Tetragonal Si2CO2 from first principles

Si2CO2 was modelled from Ge2CO2 (I-4m2; itself a randomly generated crystal) by replacing Ge by Si.

VASP relaxed the cell in PBE+D3(BJ), with PBE PAW potentials (C, O, Si), a 520 eV cutoff, Gaussian smearing of 0.02 eV. A copy was also relaxed with the machine-learned potential MACE-MPA-0+D3(BJ), r2SCAN+rVV10 (VASP) and LDA (Quantum ESPRESSO).

Computing times, on virtual CPUs of a shared server
Method | k-points | One run
PBE+D3(BJ) (VASP) | 8×8×8 | not given
LDA (Quantum ESPRESSO) | 8×8×8 | 60 s on 1 CPU
r2SCAN+rVV10 (VASP) | 8×8×8 | not given
MACE-MPA-0+D3(BJ) | n/a | under 1 s on 1 CPU
One run is the wall time to compute the 5-atom cell from scratch, at fixed geometry with those k-points, plus any analysis of its bands, orbitals and charges, which differs between methods.

The formation energy's elemental references include diamond-cubic C.

Property | Method and value
Band gap (eV) | PBE+D3(BJ) gives 2.69, r2SCAN+rVV10 gives 3.19, LDA gives 2.59
Formation energy (eV/atom) | PBE+D3(BJ) gives −1.602, MACE-MPA-0+D3(BJ) gives −1.646, r2SCAN+rVV10 gives −1.762
Volume per atom (Å³) | PBE+D3(BJ) gives 10.74, MACE-MPA-0+D3(BJ) gives 11.82, r2SCAN+rVV10 gives 10.47, LDA gives 10.33
Mean static permittivity | PBE+D3(BJ) gives 6.8
Bulk modulus (GPa) | PBE+D3(BJ) gives 74, MACE-MPA-0+D3(BJ) gives 78
Harmonic-mean electron mass (m_e) | PBE+D3(BJ) gives 0.613

In PBE+D3(BJ) the gap is indirect; the valence edge is mainly C p and O p; the conduction edge is mainly Si p and Si s.

At 0 K, PBE+D3(BJ) finds no imaginary vibration at the zone centre.

{"space_group": "I-4m2 (No. 119)", "abc_angstrom": [2.944, 2.944, 12.393], "angles": [90, 90, 90], "sites": [["C", "2b", 0, 0, 0.5], ["O", "4e", 0, 0, 0.1552], ["Si", "4f", 0.5, 0, 0.0885]]}

Si has 2 C at 1.84 and 2 O at 1.69 Å.